Relaxed structures: PtSn with Ni on 5 of 10 Pt sites

The cell and atoms relaxed within their starting symmetry. The learned potential PET-MAD chose the sites of any additives.

The crystal (NiPtSn2), relaxed in r2SCAN:
{"group": "P-3m1", "cell": {"a": 4.049, "c": 5.244}, "sites": [["Ni", "1a", 0, 0, 0], ["Pt", "1b", 0, 0, 0.5], ["Sn", "2d", "1/3", "2/3", 0.2315]]}
